Relaxed surfaces of Zn3Ge7P6 (I-43m)

Miller indices refer to the conventional cell with roughly a = 11.0 Å. A slab's termination, or an adsorbate's site, needn't be the most stable one. Unless it was free, the lattice is the bulk crystal's, which may come from another functional.

A (332) slab (70 Ge, 60 P and 30 Zn atoms), relaxed in r2SCAN with the first 56 atoms held:
160
Lattice="15.5188 0 0 0 18.1974 0 0 0 25.6887" pbc="T T F"
Ge 7.759 10.929 10.995
Zn 3.88 10.753 11.095
Zn 11.639 10.753 11.095
P 0 15.307 11.055
P 3.889 15.266 11.109
P 11.629 15.266 11.109
Ge 7.759 15.32 11.194
Ge 0 10.788 11.294
Ge 5.786 7.459 11.649
Ge 9.733 7.459 11.649
Zn 1.94 7.444 11.68
Zn 13.579 7.444 11.68
P 1.968 12.014 11.7
P 5.791 12.022 11.682
P 9.728 12.022 11.682
P 13.55 12.014 11.7
Ge 3.714 4.03 12.215
Ge 11.804 4.03 12.215
Ge 7.759 4.092 12.244
P 3.889 8.673 12.227
P 11.629 8.673 12.227
Ge 7.759 8.773 12.215
Ge 0 4.179 12.285
P 0 8.657 12.294
Zn 5.82 0.827 12.849
Zn 9.699 0.827 12.849
Ge 5.737 5.324 12.825
Ge 9.781 5.324 12.825
Ge 1.974 0.813 12.88
Ge 13.545 0.813 12.88
P 1.902 5.388 12.855
P 13.617 5.388 12.855
Ge 0 15.892 13.335
P 3.87 2.031 13.449
P 11.649 2.031 13.449
P 7.759 2.072 13.394
Zn 3.88 15.716 13.434
Zn 11.639 15.716 13.434
Ge 0 2.085 13.533
Ge 7.759 15.751 13.634
Ge 1.974 12.422 13.989
Zn 5.82 12.407 14.019
Zn 9.699 12.407 14.019
Ge 13.545 12.422 13.989
P 1.968 16.985 14.022
P 5.791 16.977 14.04
P 9.728 16.977 14.04
P 13.55 16.985 14.022
Ge 4.045 8.993 14.554
Ge 11.474 8.993 14.554
Ge 0 9.055 14.584
Ge 7.759 9.142 14.625
P 3.87 13.636 14.567
P 7.759 13.62 14.633
P 11.649 13.636 14.567
Ge 0 13.736 14.555
Ge 7.759 12.187 7.067
Ge 7.759 17.395 7.319
Ge 5.825 15.879 7.498
Ge 9.694 15.879 7.498
P 0 17.144 7.548
Zn 1.941 15.946 7.574
Zn 13.578 15.946 7.574
P 3.942 17.134 7.564
P 11.577 17.134 7.564
Ge 1.906 9.025 7.731
Ge 13.613 9.025 7.731
Ge 3.768 12.347 7.945
Ge 11.751 12.347 7.945
Ge 0 12.404 8.051
Ge 5.889 13.527 8.079
Ge 9.629 13.527 8.079
P 1.896 13.659 8.125
P 13.623 13.659 8.125
Ge 7.759 5.752 8.539
Zn 5.817 9.215 8.66
Zn 9.702 9.215 8.66
P 3.742 10.228 8.724
P 11.777 10.228 8.724
P 7.759 10.452 8.697
Ge 2.007 2.434 8.866
Ge 13.512 2.434 8.866
Ge 0 10.138 8.877
Ge 0 5.921 9.188
Zn 3.831 5.849 9.255
Zn 11.688 5.849 9.255
P 5.84 7.009 9.34
P 9.679 7.009 9.34
P 1.918 7.14 9.251
P 13.601 7.14 9.251
Zn 5.791 2.553 9.804
Zn 9.728 2.553 9.804
Ge 0 3.55 9.842
Ge 0 17.343 9.849
P 3.765 3.645 9.892
P 11.754 3.645 9.892
P 7.759 3.756 9.909
Ge 3.979 17.307 9.918
Ge 11.54 17.307 9.918
Ge 7.759 17.378 9.868
Ge 1.967 0.494 10.427
Ge 13.552 0.494 10.427
P 5.861 0.362 10.529
P 9.658 0.362 10.529
Ge 5.79 14.05 10.539
Ge 9.729 14.05 10.539
Zn 1.929 14.08 10.589
Zn 13.589 14.08 10.589
Zn 1.945 5.713 15.239
Zn 13.574 5.713 15.239
Ge 2.024 10.294 15.177
Ge 13.495 10.294 15.177
P 5.852 10.358 15.219
P 9.666 10.358 15.219
Ge 5.793 5.707 15.254
Ge 9.725 5.707 15.254
Ge 7.759 2.813 15.678
P 0 6.994 15.715
Zn 3.902 2.45 15.839
Zn 11.617 2.45 15.839
P 3.891 6.976 15.755
P 11.628 6.976 15.755
Ge 7.759 7.027 15.857
Ge 0 2.55 16.057
P 1.967 3.679 16.332
P 13.551 3.679 16.332
Ge 7.759 0.447 16.41
Zn 2.012 17.385 16.417
Zn 13.507 17.385 16.417
Ge 5.599 17.492 16.371
Ge 9.92 17.492 16.371
P 5.799 3.767 16.506
P 9.72 3.767 16.506
P 0 0.349 16.684
Ge 3.578 13.876 16.926
Ge 11.941 13.876 16.926
Ge 7.759 13.783 17.036
Ge 0 14.3 16.97
Ge 5.715 15.133 17.025
Ge 9.803 15.133 17.025
P 3.852 0.467 17.099
P 11.667 0.467 17.099
Ge 2.076 10.745 17.616
Zn 5.827 10.741 17.623
Zn 9.692 10.741 17.623
Ge 13.442 10.745 17.616
Ge 0 8.091 17.744
P 1.933 15.351 17.681
P 13.586 15.351 17.681
Ge 0 12.005 17.76
Zn 4.003 7.965 17.864
Zn 11.515 7.965 17.864
Ge 7.759 8.071 18.086
P 7.759 11.937 18.271
P 3.891 12.007 18.298
P 11.628 12.007 18.298
P 1.929 8.728 18.811
P 13.59 8.728 18.811
P 5.84 8.753 19.01
P 9.679 8.753 19.01

A (510) slab (70 Ge, 60 P and 30 Zn atoms), relaxed in r2SCAN with the first 56 atoms held:
160
Lattice="10.9734 0 0 -5.4867 27.9769 0 0 0 24.7003" pbc="T T F"
Zn 0 4.842 10.736
Ge 5.487 4.852 10.689
P 4.128 11.815 10.704
Ge 0 18.784 10.727
Zn 5.487 18.831 10.736
Ge -1.43 11.882 10.804
P -1.345 25.832 10.765
P 4.142 25.849 10.754
Ge 8.347 7.67 11.182
P 1.345 0.509 11.282
P 6.831 0.52 11.298
P 1.345 14.545 11.25
P 6.831 14.556 11.266
Ge -2.791 21.521 11.274
Ge 2.791 21.521 11.274
Ge 2.86 7.395 11.366
Ge 4.057 3.183 11.744
P 9.615 3.249 11.844
Zn 5.487 10.222 11.812
P -1.345 17.209 11.783
P 4.142 17.193 11.794
Zn 5.487 24.211 11.812
Ge 0 24.258 11.822
Ge 0 10.213 11.859
Ge 2.626 12.821 12.213
Ge 6.916 5.986 12.305
P 6.845 19.938 12.329
P 1.358 5.886 12.371
Ge 1.43 19.838 12.396
Zn -2.743 26.901 12.35
Zn 2.743 26.901 12.35
Ge 8.113 13.004 12.488
Ge 5.487 15.612 12.841
Zn 0 1.614 12.888
Ge 5.487 1.567 12.879
P -1.345 8.632 12.906
P 4.142 8.616 12.917
Zn 0 15.602 12.888
P 4.128 22.575 12.856
Ge -1.43 22.642 12.956
Ge -2.626 18.43 13.334
Ge 2.696 4.304 13.426
Ge 8.278 4.304 13.426
P 1.345 11.269 13.434
P -4.142 25.316 13.419
P 1.345 25.305 13.402
P 6.831 11.28 13.45
Ge 2.86 18.155 13.518
Ge 4.057 13.943 13.896
P -1.345 27.969 13.935
P 4.142 27.953 13.946
Zn 0 6.994 13.964
Ge 5.487 7.041 13.974
P -1.358 14.01 13.996
Ge 0 20.973 14.011
Zn 5.487 20.983 13.964
P 7.324 7.436 6.91
P 1.974 7.637 7.109
Ge 5.596 16.004 7.286
P -1.329 23.227 7.426
P 4.677 24.21 7.528
Ge 7.45 0.378 7.617
P 3.553 9.118 7.594
Ge 8.851 8.869 7.748
Ge 2.12 13.135 7.698
Ge 7.499 14.253 7.838
Ge -0.62 3.441 7.904
Ge 2.232 19.889 7.875
P 1.302 26.25 7.919
P 6.612 12.191 7.986
Zn 5.634 2.074 8.107
Zn -0.533 16.967 8.121
Zn 8.13 5.668 8.188
Ge -2.488 18.491 8.263
P 3.768 0.84 8.354
Zn 2.416 5.726 8.402
Ge -4.601 25.483 8.419
Ge 9.593 1.142 8.538
Ge 0.12 8.092 8.524
Zn 5.572 8.09 8.456
Ge 0.215 21.783 8.484
P 3.86 14.813 8.564
P -1.374 14.881 8.582
Zn 5.156 22.34 8.873
P 1.365 3.737 9.014
Ge 2.744 10.909 8.978
P 6.569 17.562 9.029
Ge 2.913 24.92 8.992
P 6.855 3.817 9.077
Ge 8.097 10.815 9.11
P 1.37 17.882 9.075
Ge -2.398 24.391 9.114
Ge 0.217 13.36 9.55
Ge -1.493 20.363 9.589
P 3.986 20.463 9.581
Zn -0.111 27.478 9.572
P -1.219 6.48 9.672
P 4.23 6.457 9.659
Zn 5.394 13.474 9.722
Ge 5.481 27.434 9.689
Ge 2.692 1.983 10.013
Zn 2.757 16.145 10.144
Ge 1.42 23.168 10.122
Ge 1.444 9.224 10.235
P 6.802 9.178 10.204
Zn -2.744 16.159 10.223
Ge 8.157 2.228 10.335
P -4.081 23.1 10.252
Ge 2.696 23.651 14.378
P 1.425 2.728 14.465
Zn 2.753 9.676 14.477
Zn 8.264 9.715 14.539
Ge 6.911 16.621 14.468
P 1.303 16.66 14.509
Ge -2.918 23.737 14.611
Ge 6.935 2.34 14.746
Ge 5.434 26.339 14.929
Zn -0.095 12.35 14.979
P 9.529 5.268 15.143
Ge 3.884 5.596 15.126
Ge 5.71 12.479 15.147
P -1.316 19.43 15.077
P 4.228 19.382 15.057
Zn 0.203 26.471 15.14
Ge 3.059 1.381 15.467
P 6.873 7.975 15.601
Ge 2.595 15.005 15.587
P 1.385 22.01 15.64
P 1.041 8.304 15.686
Ge -2.756 14.939 15.717
P -4.318 22.25 15.772
Ge 8.541 0.59 15.872
Zn -0.351 3.303 15.886
P -1.646 11.038 16.145
P 4.109 10.967 16.122
Ge 5.763 4.43 16.177
Ge 5.568 17.754 16.174
Ge 3.762 25.02 16.159
P -1.726 25.099 16.16
Zn 0.034 17.75 16.25
Zn -3.14 20.271 16.317
Zn -0.233 23.42 16.423
P 5.185 2.236 16.482
Ge 2.966 7.461 16.501
Zn 2.487 20.007 16.494
Ge 1.157 0.027 16.598
Zn 4.996 8.911 16.583
P 1.114 13.634 16.719
Ge 7.84 6.034 16.777
P 2.04 26.641 16.788
Ge 2 11.576 16.88
Ge 7.586 12.725 17.011
Ge 3.338 16.929 16.969
P -1.992 16.751 17.123
P 10.302 1.429 17.267
Ge -3.77 25.67 17.296
Ge 0.066 9.848 17.427
P -3.551 18.271 17.549
Ge 5.573 23.622 17.554
P 1.771 18.312 17.857

A (111) slab (56 Ge, 48 P and 24 Zn atoms), relaxed in r2SCAN with the first 64 atoms held:
128
Lattice="15.5188 0 0 7.7594 13.4396 0 0 0 24.4032" pbc="T T F"
Ge 7.759 0.191 10.138
Ge 4.045 6.624 10.138
Ge 11.474 6.624 10.138
Zn 3.88 0 10.205
Zn 11.639 0 10.205
Ge 5.786 3.34 10.233
Ge 9.733 3.34 10.233
Zn 1.94 3.36 10.205
Zn 13.579 3.36 10.205
Ge 15.519 6.681 10.178
Ge 7.759 6.759 10.233
Zn 5.82 10.08 10.205
Zn 9.699 10.08 10.205
Ge 13.545 10.099 10.178
Ge 17.492 10.099 10.178
Ge 0 0 10.408
P 1.968 1.136 11.021
P 5.791 1.148 11.005
P 9.728 1.148 11.005
P 13.55 1.136 11.021
P 3.889 4.441 11.005
P 11.629 4.441 11.005
P 15.519 4.491 10.958
Ge 13.497 7.792 10.964
Ge 17.541 7.792 10.964
P 5.858 7.851 11.005
P 9.661 7.851 11.005
P 7.759 11.167 11.021
P 11.649 11.194 10.958
P 19.389 11.194 10.958
Ge 15.519 11.294 10.964
Ge 7.759 4.48 11.098
Ge 1.974 1.14 13.345
Ge 13.545 1.14 13.345
Ge 15.519 4.671 13.306
Ge 11.804 11.104 13.306
Ge 19.233 11.104 13.306
Ge 7.759 11.161 13.345
Zn 5.82 1.12 13.373
Zn 9.699 1.12 13.373
Zn 3.88 4.48 13.373
Zn 11.639 4.48 13.373
Zn 5.82 7.84 13.373
Zn 9.699 7.84 13.373
Ge 13.545 7.82 13.401
Ge 17.492 7.82 13.401
Ge 15.519 11.239 13.401
Ge 7.759 4.48 13.576
P 3.87 2.234 14.126
P 11.649 2.234 14.126
Ge 15.519 2.335 14.131
P 7.759 8.971 14.126
Ge 9.781 12.272 14.131
Ge 21.256 12.272 14.131
P 7.759 2.207 14.189
P 5.791 5.616 14.189
P 9.728 5.616 14.189
P 13.55 5.628 14.173
P 17.487 5.628 14.173
P 11.649 8.921 14.173
P 19.389 8.921 14.173
P 13.617 12.33 14.173
P 17.42 12.33 14.173
Ge 15.519 8.96 14.265
Ge 7.759 2.158 6.597
Ge 5.749 5.641 6.597
Ge 9.77 5.641 6.597
Ge 15.519 2.144 6.677
Ge 9.616 12.368 6.677
Ge 21.421 12.368 6.677
Ge 15.519 8.96 6.827
Ge 3.815 2.203 7.51
Ge 11.704 2.203 7.51
Ge 7.759 9.034 7.51
Zn 13.539 5.562 7.558
Zn 17.498 5.562 7.558
Zn 11.587 8.944 7.558
Zn 19.451 8.944 7.558
Zn 13.566 12.373 7.558
Zn 17.471 12.373 7.558
Ge 5.926 3.422 7.741
Ge 9.592 3.422 7.741
Ge 7.759 6.596 7.741
P 7.759 0.126 7.809
P 13.693 3.271 7.77
P 17.345 3.271 7.77
P 3.989 6.657 7.809
P 11.53 6.657 7.809
P 15.519 6.746 7.831
P 13.601 10.067 7.831
P 17.436 10.067 7.831
P 9.679 10.223 7.77
P 21.358 10.223 7.77
P 11.505 13.385 7.77
P 19.533 13.385 7.77
Ge 0 0 7.925
Ge 3.581 2.068 16.492
Ge 11.937 2.068 16.492
Ge 7.759 9.304 16.492
Ge 7.759 1.993 16.583
Ge 15.519 2.429 16.608
Zn 13.509 5.593 16.598
Zn 17.528 5.593 16.598
Ge 5.605 5.724 16.583
Ge 9.913 5.724 16.583
Zn 11.598 8.903 16.598
Zn 19.44 8.903 16.598
Ge 9.863 12.225 16.608
Ge 21.175 12.225 16.608
Zn 13.607 12.383 16.598
Zn 17.43 12.383 16.598
Ge 15.519 8.96 16.793
Ge 0 0 16.944
Ge 5.705 3.294 16.85
Ge 9.814 3.294 16.85
Ge 7.759 6.852 16.85
P 15.519 6.686 17.083
P 13.55 10.097 17.083
P 17.488 10.097 17.083
P 13.597 3.366 17.493
P 17.441 3.366 17.493
P 11.674 6.74 17.497
P 19.363 6.74 17.497
P 9.713 10.092 17.493
P 21.324 10.092 17.493
P 11.635 13.421 17.493
P 15.519 13.399 17.497
P 19.402 13.421 17.493
